Relaxed structures from a DFT study of W(NtBu)2(NMe2)2 adsorbed on TiN(111), with a full layer of O in the places of the next N

They can include metastable forms and reference structures, such as a clean host or a free molecule. Learned potentials proposed many of the starting structures, and made any amorphous part.

A slab (C12H30N61O38Ti76W), relaxed in r2SCAN+rVV10 with the first 76 atoms held:
218
Lattice="13.0203 0 0 -6.5102 11.2759 0 0 0 33" pbc="T T F"
O 1.713 0.198 5
O 6.853 0.791 5
O 11.992 1.385 5
O 4.112 1.978 5
O 9.251 2.572 5
O 1.371 3.165 5
O 6.51 3.759 5
O -1.371 4.352 5
O 3.769 4.946 5
O 8.909 5.539 5
O 1.028 6.133 5
O 6.168 6.726 5
O -1.713 7.319 5
O 3.426 7.913 5
O -4.454 8.506 5
O 0.685 9.1 5
O 5.825 9.693 5
O -2.056 10.287 5
O 3.084 10.88 5
Ti 3.426 0.396 5.95
Ti 8.566 0.989 5.95
Ti 0.685 1.583 5.95
Ti 5.825 2.176 5.95
Ti 10.964 2.769 5.95
Ti 3.084 3.363 5.95
Ti 8.223 3.957 5.95
Ti 0.343 4.55 5.95
Ti 5.482 5.143 5.95
Ti -2.398 5.737 5.95
Ti 2.741 6.33 5.95
Ti 7.881 6.924 5.95
Ti 0 7.517 5.95
Ti 5.14 8.111 5.95
Ti -2.741 8.704 5.95
Ti 2.398 9.298 5.95
Ti -5.482 9.891 5.95
Ti -0.343 10.485 5.95
Ti 4.797 11.078 5.95
N 0 0 7.17
N 5.14 0.594 7.17
N 10.279 1.187 7.17
N 2.398 1.78 7.17
N 7.538 2.374 7.17
N -0.343 2.967 7.17
N 4.797 3.561 7.17
N 9.937 4.154 7.17
N 2.056 4.748 7.17
N 7.195 5.341 7.17
N -0.685 5.935 7.17
N 4.454 6.528 7.17
N -3.426 7.122 7.17
N 1.713 7.715 7.17
N 6.853 8.309 7.17
N -1.028 8.902 7.17
N 4.112 9.495 7.17
N -3.769 10.089 7.17
N 1.371 10.682 7.17
Ti 1.713 0.198 8.389
Ti 6.853 0.791 8.389
Ti 11.992 1.385 8.389
Ti 4.112 1.978 8.389
Ti 9.251 2.572 8.389
Ti 1.371 3.165 8.389
Ti 6.51 3.759 8.389
Ti -1.371 4.352 8.389
Ti 3.769 4.946 8.389
Ti 8.909 5.539 8.389
Ti 1.028 6.133 8.389
Ti 6.168 6.726 8.389
Ti -1.713 7.319 8.389
Ti 3.426 7.913 8.389
Ti -4.454 8.506 8.389
Ti 0.685 9.1 8.389
Ti 5.825 9.693 8.389
Ti -2.056 10.287 8.389
Ti 3.084 10.88 8.389
N 3.427 0.395 9.607
N 8.566 0.988 9.607
N 0.686 1.581 9.606
N 5.825 2.175 9.607
N 10.964 2.769 9.607
N 3.084 3.362 9.606
N 8.223 3.956 9.607
N 0.343 4.55 9.606
N 5.482 5.143 9.607
N -2.398 5.736 9.607
N 2.742 6.33 9.607
N 7.881 6.923 9.607
N 0.001 7.517 9.607
N 5.14 8.11 9.607
N -2.741 8.703 9.607
N 2.398 9.297 9.607
N -5.482 9.89 9.607
N -0.343 10.484 9.607
N 4.797 11.077 9.607
Ti 5.14 0.592 10.815
Ti 10.279 1.185 10.813
Ti 2.4 1.779 10.814
Ti 7.538 2.373 10.815
Ti -0.342 2.966 10.812
Ti 4.797 3.559 10.813
Ti 9.936 4.152 10.813
Ti 2.056 4.746 10.814
Ti 7.195 5.34 10.815
Ti -0.685 5.934 10.813
Ti 4.455 6.527 10.815
Ti -3.427 7.121 10.814
Ti 1.714 7.713 10.815
Ti 6.854 8.306 10.815
Ti -1.027 8.901 10.814
Ti 4.112 9.494 10.814
Ti -3.769 10.088 10.815
Ti 1.37 10.681 10.815
Ti -6.51 11.274 10.812
N 1.715 0.195 12.054
N 6.854 0.788 12.056
N 11.992 1.383 12.054
N 4.113 1.975 12.054
N 9.251 2.57 12.056
N 1.371 3.163 12.053
N 6.512 3.757 12.055
N -1.371 4.349 12.054
N 3.77 4.944 12.055
N 8.909 5.537 12.057
N 1.03 6.131 12.054
N 6.169 6.725 12.057
N -1.713 7.318 12.055
N 3.428 7.912 12.057
N -4.453 8.503 12.057
N 0.686 9.099 12.057
N 5.825 9.69 12.055
N -2.054 10.284 12.057
N 3.084 10.878 12.056
Ti 3.431 0.391 13.296
Ti 8.569 0.985 13.299
Ti 0.693 1.579 13.288
Ti 5.829 2.172 13.289
Ti 10.969 2.765 13.297
Ti 3.086 3.358 13.288
Ti 8.227 3.952 13.3
Ti 0.35 4.545 13.289
Ti 5.487 5.138 13.291
Ti -2.394 5.732 13.296
Ti 2.746 6.326 13.296
Ti 7.884 6.92 13.299
Ti 0.005 7.513 13.294
Ti 5.143 8.104 13.298
Ti -2.737 8.7 13.297
Ti 2.403 9.293 13.298
Ti -5.477 9.886 13.294
Ti -0.34 10.481 13.3
Ti 4.801 11.074 13.296
O 5.139 0.593 14.23
O 10.28 1.184 14.226
O 2.4 1.777 14.23
O 7.538 2.371 14.228
O -0.341 2.965 14.225
O 4.796 3.558 14.227
O 9.938 4.151 14.227
O 2.057 4.745 14.23
O 7.196 5.338 14.228
O -0.686 5.93 14.217
O 4.455 6.523 14.231
O -3.424 7.117 14.229
O 1.715 7.712 14.226
O 6.854 8.307 14.23
O -1.027 8.898 14.229
O 4.114 9.495 14.23
O -3.768 10.086 14.227
O 1.372 10.68 14.228
O 6.509 11.273 14.216
H 4.223 2.233 16.327
H 3.966 4.68 16.348
H 1.576 0.172 16.376
H -0.594 1.596 16.408
H -0.894 4.237 16.439
H 0.937 6.073 16.364
H 11.509 0.141 16.84
H -0.301 7.273 16.772
H 7.114 10.027 16.796
H -2.086 5.48 16.86
C 12.081 0.982 17.24
C 0.422 6.567 17.188
C -5.347 10.872 17.205
C -1.351 4.781 17.266
C 4.156 2.243 17.422
C 3.906 4.639 17.442
H 3.722 1.302 17.751
H 5.18 2.321 17.811
H 4.925 4.767 17.831
H 3.288 5.464 17.788
H 1.158 7.124 17.771
H -4.519 10.486 17.804
H 11.421 1.59 17.862
N 3.352 3.366 17.87
H -1.868 4.062 17.904
C 0.251 0.483 18.062
C -0.283 5.527 18.068
N 1.037 1.592 18.528
N 0.716 4.612 18.544
W 1.692 3.186 18.91
H -1.682 6.932 18.944
H 5.676 10.108 18.953
C -0.925 6.219 19.277
C 6.263 10.97 19.279
H 12.146 0.326 19.91
H -1.4 5.483 19.928
H -0.171 6.758 19.854
H -5.915 10.611 19.873
N 2.032 3.21 20.851
H 2.322 1.139 20.997
H 1.755 5.276 21.073
C 2.343 2.025 21.627
C 2.019 4.406 21.67
H 3.337 2.108 22.086
H 3.002 4.578 22.128
H 1.615 1.895 22.44
H 1.289 4.306 22.485

A slab (C12H30N61O38Ti76W), relaxed in rev-vdW-DF2 with the first 76 atoms held:
218
Lattice="13.0385 0 0 -6.5193 11.2917 0 0 0 33.0462" pbc="T T F"
O 1.715 0.198 5.007
O 6.863 0.792 5.007
O 12.009 1.387 5.007
O 4.118 1.981 5.007
O 9.264 2.576 5.007
O 1.373 3.169 5.007
O 6.519 3.764 5.007
O -1.373 4.358 5.007
O 3.774 4.953 5.007
O 8.921 5.547 5.007
O 1.029 6.142 5.007
O 6.177 6.735 5.007
O -1.715 7.329 5.007
O 3.431 7.924 5.007
O -4.46 8.518 5.007
O 0.686 9.113 5.007
O 5.833 9.707 5.007
O -2.059 10.301 5.007
O 3.088 10.895 5.007
Ti 3.431 0.397 5.958
Ti 8.578 0.99 5.958
Ti 0.686 1.585 5.958
Ti 5.833 2.179 5.958
Ti 10.979 2.773 5.958
Ti 3.088 3.368 5.958
Ti 8.234 3.962 5.958
Ti 0.344 4.556 5.958
Ti 5.49 5.15 5.958
Ti -2.401 5.745 5.958
Ti 2.745 6.339 5.958
Ti 7.892 6.934 5.958
Ti 0 7.527 5.958
Ti 5.147 8.122 5.958
Ti -2.745 8.716 5.958
Ti 2.401 9.311 5.958
Ti -5.49 9.905 5.958
Ti -0.344 10.5 5.958
Ti 4.804 11.094 5.958
N 0 0 7.18
N 5.147 0.595 7.18
N 10.293 1.189 7.18
N 2.401 1.782 7.18
N 7.549 2.377 7.18
N -0.344 2.971 7.18
N 4.804 3.566 7.18
N 9.951 4.16 7.18
N 2.059 4.755 7.18
N 7.205 5.348 7.18
N -0.686 5.943 7.18
N 4.46 6.537 7.18
N -3.431 7.132 7.18
N 1.715 7.726 7.18
N 6.863 8.321 7.18
N -1.029 8.915 7.18
N 4.118 9.508 7.18
N -3.774 10.103 7.18
N 1.373 10.697 7.18
Ti 1.715 0.198 8.401
Ti 6.863 0.792 8.401
Ti 12.009 1.387 8.401
Ti 4.118 1.981 8.401
Ti 9.264 2.576 8.401
Ti 1.373 3.169 8.401
Ti 6.519 3.764 8.401
Ti -1.373 4.358 8.401
Ti 3.774 4.953 8.401
Ti 8.921 5.547 8.401
Ti 1.029 6.142 8.401
Ti 6.177 6.735 8.401
Ti -1.715 7.329 8.401
Ti 3.431 7.924 8.401
Ti -4.46 8.518 8.401
Ti 0.686 9.113 8.401
Ti 5.833 9.707 8.401
Ti -2.059 10.301 8.401
Ti 3.088 10.895 8.401
N 3.431 0.394 9.621
N 8.585 1.006 9.61
N 0.684 1.589 9.623
N 5.832 2.173 9.623
N 10.982 2.774 9.62
N 3.099 3.353 9.611
N 8.242 3.963 9.623
N 0.339 4.563 9.625
N 5.486 5.156 9.624
N -2.393 5.751 9.623
N 2.736 6.343 9.623
N 7.876 6.931 9.611
N -0.001 7.527 9.623
N 5.145 8.122 9.62
N -2.736 8.715 9.624
N 2.397 9.303 9.625
N -5.486 9.904 9.623
N -0.342 10.489 9.623
N 4.8 11.09 9.624
Ti 0 0 10.814
Ti 5.153 0.57 10.832
Ti 10.296 1.196 10.834
Ti 2.406 1.775 10.833
Ti 7.546 2.382 10.829
Ti -0.346 2.985 10.844
Ti 4.81 3.566 10.832
Ti 9.972 4.178 10.835
Ti 2.081 4.72 10.797
Ti 7.205 5.343 10.828
Ti 4.435 6.546 10.836
Ti -3.469 7.128 10.803
Ti 6.854 8.319 10.832
Ti 4.107 9.498 10.844
Ti -3.761 10.097 10.841
Ti 1.389 10.732 10.799
Ti -0.671 5.978 10.888
Ti 1.677 7.72 10.882
Ti -1.004 8.883 10.888
N 1.057 6.1 12.032
N -1.759 7.324 12.039
N 0.705 9.155 12.034
N 1.714 0.197 12.071
N 6.872 0.793 12.069
N 12.011 1.385 12.075
N 4.121 1.976 12.073
N 9.269 2.577 12.072
N 1.382 3.17 12.069
N 6.517 3.763 12.074
N -1.373 4.354 12.069
N 3.771 4.941 12.067
N 8.916 5.553 12.065
N 6.168 6.735 12.075
N 3.437 7.923 12.068
N -4.462 8.509 12.065
N 5.829 9.706 12.075
N -2.059 10.302 12.067
N 3.083 10.904 12.068
Ti 0.359 4.581 13.233
Ti -2.389 5.774 13.232
Ti 2.713 6.331 13.222
Ti -2.725 8.686 13.237
Ti 2.366 9.307 13.223
Ti -0.321 10.474 13.235
Ti 3.45 0.373 13.332
Ti 8.57 0.957 13.348
Ti 0.681 1.584 13.318
Ti 5.828 2.171 13.32
Ti 10.992 2.799 13.342
Ti 3.066 3.389 13.347
Ti 8.244 3.955 13.296
Ti 5.496 5.158 13.318
Ti 7.926 6.939 13.332
Ti -5.482 9.906 13.301
Ti 4.804 11.084 13.315
Ti 5.12 8.116 13.36
O -3.776 10.103 14.246
O 5.148 0.596 14.251
O 10.292 1.194 14.257
O 2.408 1.779 14.256
O 7.552 2.374 14.256
O -0.342 2.966 14.257
O 4.8 3.564 14.256
O 9.949 4.155 14.255
O 2.056 4.759 14.271
O 7.209 5.351 14.256
O 4.458 6.534 14.256
O -3.425 7.133 14.27
O 6.859 8.314 14.256
O 4.117 9.507 14.255
O 1.37 10.689 14.272
O -6.519 11.289 14.26
O -0.699 5.909 14.415
O 1.73 7.726 14.377
O -1.051 8.944 14.418
Ti -0.008 7.524 14.873
H 8.964 5.009 16.243
H -2.346 10.768 16.37
H -4.557 9.408 16.472
H 2.162 6.484 16.591
H 8.817 6.716 16.741
H 1.917 8.866 16.74
H -2.123 3.711 16.947
H 0.781 5.398 16.887
N 0.299 7.483 16.932
H 0.309 9.619 16.989
C 9.089 5.712 17.079
C 1.243 6.351 17.184
C 0.957 8.78 17.276
C -2.494 10.998 17.432
H 3.433 0.631 17.504
N -2.561 5.682 17.543
C -4.626 9.648 17.541
H -5.215 10.572 17.646
C -2.13 4.321 17.867
H 8.415 5.399 17.898
N -2.468 8.632 17.902
H -1.511 11.178 17.894
W -1.472 7.194 18.086
H 7.883 8.832 18.056
C -3.222 9.844 18.14
H -1.118 4.316 18.294
H 1.501 6.313 18.254
H 1.148 8.831 18.361
H 10.217 3.855 18.593
C -3.318 10.113 19.648
N -0.846 6.919 19.725
H -3.896 11.031 19.829
H -2.317 10.239 20.083
H -3.822 9.278 20.157
H 1.247 5.844 21.011
H 1.032 8.378 21.004
C -0.621 6.963 21.149
H -0.564 9.14 21.237
H -0.195 4.827 21.263
C 0.283 5.778 21.535
C 0.066 8.287 21.524
H -2.479 5.912 21.583
H -2.625 7.69 21.599
C -1.975 6.846 21.87
H 0.477 5.777 22.618
H 0.251 8.335 22.607
H -1.831 6.848 22.961

A slab (C12H30N61O38Ti76W), relaxed in vdW-DF2 with the first 76 atoms held:
218
Lattice="13.3432 0 0 -6.6716 11.5556 0 0 0 33.8184" pbc="T T F"
O 1.756 0.203 5.124
O 7.023 0.811 5.124
O 12.289 1.419 5.124
O 4.214 2.027 5.124
O 9.48 2.636 5.124
O 1.405 3.243 5.124
O 6.671 3.852 5.124
O -1.405 4.46 5.124
O 3.862 5.069 5.124
O 9.13 5.676 5.124
O 1.054 6.285 5.124
O 6.321 6.893 5.124
O -1.756 7.5 5.124
O 3.511 8.109 5.124
O -4.564 8.717 5.124
O 0.702 9.326 5.124
O 5.97 9.933 5.124
O -2.107 10.542 5.124
O 3.16 11.15 5.124
Ti 3.511 0.406 6.098
Ti 8.778 1.014 6.098
Ti 0.702 1.622 6.098
Ti 5.97 2.23 6.098
Ti 11.236 2.838 6.098
Ti 3.16 3.446 6.098
Ti 8.427 4.055 6.098
Ti 0.351 4.663 6.098
Ti 5.618 5.271 6.098
Ti -2.457 5.879 6.098
Ti 2.809 6.487 6.098
Ti 8.076 7.096 6.098
Ti 0 7.703 6.098
Ti 5.267 8.312 6.098
Ti -2.809 8.92 6.098
Ti 2.458 9.529 6.098
Ti -5.618 10.136 6.098
Ti -0.352 10.745 6.098
Ti 4.916 11.353 6.098
N 0 0 7.348
N 5.268 0.609 7.348
N 10.534 1.216 7.348
N 2.458 1.824 7.348
N 7.725 2.433 7.348
N -0.352 3.041 7.348
N 4.916 3.649 7.348
N 10.183 4.257 7.348
N 2.107 4.866 7.348
N 7.373 5.473 7.348
N -0.702 6.082 7.348
N 4.564 6.69 7.348
N -3.511 7.299 7.348
N 1.756 7.906 7.348
N 7.023 8.515 7.348
N -1.054 9.123 7.348
N 4.214 9.73 7.348
N -3.862 10.339 7.348
N 1.405 10.947 7.348
Ti 1.756 0.203 8.597
Ti 7.023 0.811 8.597
Ti 12.289 1.419 8.597
Ti 4.214 2.027 8.597
Ti 9.48 2.636 8.597
Ti 1.405 3.243 8.597
Ti 6.671 3.852 8.597
Ti -1.405 4.46 8.597
Ti 3.862 5.069 8.597
Ti 9.13 5.676 8.597
Ti 1.054 6.285 8.597
Ti 6.321 6.893 8.597
Ti -1.756 7.5 8.597
Ti 3.511 8.109 8.597
Ti -4.564 8.717 8.597
Ti 0.702 9.326 8.597
Ti 5.97 9.933 8.597
Ti -2.107 10.542 8.597
Ti 3.16 11.15 8.597
N 3.511 0.403 9.845
N 8.785 1.032 9.835
N 0.702 1.63 9.85
N 11.238 2.84 9.845
N 3.173 3.43 9.836
N 8.437 4.057 9.849
N -2.45 5.887 9.847
N 2.8 6.491 9.848
N 8.056 7.093 9.836
N -0.002 7.703 9.844
N 5.265 8.313 9.844
N -2.801 8.92 9.848
N 2.455 9.521 9.85
N -0.349 10.735 9.847
N 5.967 2.222 9.85
N 0.347 4.668 9.85
N 5.611 5.277 9.851
N -5.613 10.133 9.85
N 4.91 11.349 9.851
Ti 0.001 0.004 11.048
Ti 2.133 4.823 11.045
Ti 1.427 10.992 11.05
Ti 5.273 0.571 11.081
Ti 10.536 1.232 11.092
Ti 2.467 1.813 11.092
Ti 7.716 2.444 11.087
Ti -0.359 3.058 11.1
Ti 4.926 3.651 11.091
Ti 10.216 4.285 11.085
Ti 7.369 5.461 11.082
Ti 4.528 6.708 11.087
Ti -3.562 7.296 11.05
Ti 1.698 7.898 11.147
Ti 7.003 8.512 11.09
Ti 4.201 9.714 11.101
Ti -3.846 10.333 11.1
Ti -0.68 6.133 11.155
Ti -1.018 9.081 11.156
N 1.752 0.2 12.348
N 4.22 2.016 12.35
N 9.489 2.643 12.348
N 3.852 5.054 12.348
N 9.124 5.688 12.345
N 1.091 6.229 12.298
N -1.819 7.494 12.304
N -4.567 8.703 12.345
N 0.728 9.385 12.299
N 7.037 0.808 12.351
N 12.295 1.418 12.352
N 1.419 3.248 12.351
N 6.67 3.852 12.354
N -1.406 4.455 12.352
N 6.304 6.893 12.351
N 3.519 8.108 12.352
N 5.965 9.936 12.35
N -2.108 10.544 12.35
N 3.148 11.161 12.35
Ti 0.357 4.7 13.534
Ti -2.429 5.912 13.535
Ti 2.765 6.488 13.521
Ti -2.773 8.89 13.54
Ti 2.412 9.508 13.523
Ti -0.337 10.706 13.539
Ti 0.687 1.613 13.625
Ti 5.965 2.225 13.62
Ti 8.43 4.044 13.597
Ti 5.637 5.271 13.615
Ti -5.607 10.146 13.604
Ti 4.924 11.337 13.612
Ti 3.543 0.38 13.679
Ti 8.762 0.959 13.708
Ti 11.244 2.872 13.697
Ti 3.127 3.484 13.713
Ti 8.134 7.102 13.675
Ti 5.236 8.293 13.734
O 5.263 0.609 14.566
O 10.529 1.227 14.566
O 2.469 1.824 14.565
O 7.735 2.423 14.564
O -0.357 3.032 14.566
O 4.9 3.646 14.565
O 10.185 4.249 14.565
O 2.105 4.866 14.591
O 7.38 5.485 14.565
O 4.565 6.693 14.569
O -3.51 7.301 14.587
O 7.012 8.505 14.565
O 4.222 9.723 14.563
O -3.865 10.346 14.553
O 1.406 10.941 14.592
O -6.671 11.554 14.567
O -0.702 6.076 14.736
O 1.74 7.903 14.698
O -1.057 9.126 14.739
Ti -0.006 7.7 15.258
H 9.29 5.034 16.637
H -4.658 9.492 16.803
H -2.463 10.927 16.769
H 2.189 6.711 17.045
H 9.109 6.741 17.075
H 1.867 9.117 17.164
H 0.847 5.594 17.345
H -2.099 3.775 17.416
C 9.376 5.758 17.447
N 0.288 7.672 17.364
H 0.255 9.817 17.445
C 1.281 6.553 17.632
C 0.928 9.004 17.713
C -2.649 11.152 17.818
H 3.409 0.5 17.871
C -4.767 9.73 17.861
H -5.382 10.63 17.947
N -2.573 5.761 17.962
C -2.132 4.39 18.321
H 8.688 5.466 18.251
N -2.573 8.764 18.305
H -1.693 11.354 18.309
H 8.06 8.905 18.357
W -1.532 7.339 18.529
C -3.377 9.97 18.511
H 1.535 6.533 18.694
H -1.137 4.405 18.767
H 1.136 9.047 18.786
H 10.512 3.934 19.032
C -3.533 10.244 20.027
N -0.91 7.089 20.196
H -4.139 11.139 20.184
H -4.023 9.402 20.522
H -2.557 10.401 20.492
H 0.859 8.698 21.48
H 1.219 6.154 21.559
C -0.71 7.184 21.637
H -0.768 9.369 21.679
H -0.161 5.075 21.815
H -2.768 7.8 22.046
C -0.098 8.565 21.989
H -2.522 6.046 22.083
C 0.259 6.05 22.069
C -2.079 7.009 22.347
H 0.435 6.085 23.147
H 0.071 8.649 23.066
H -1.954 7.049 23.432
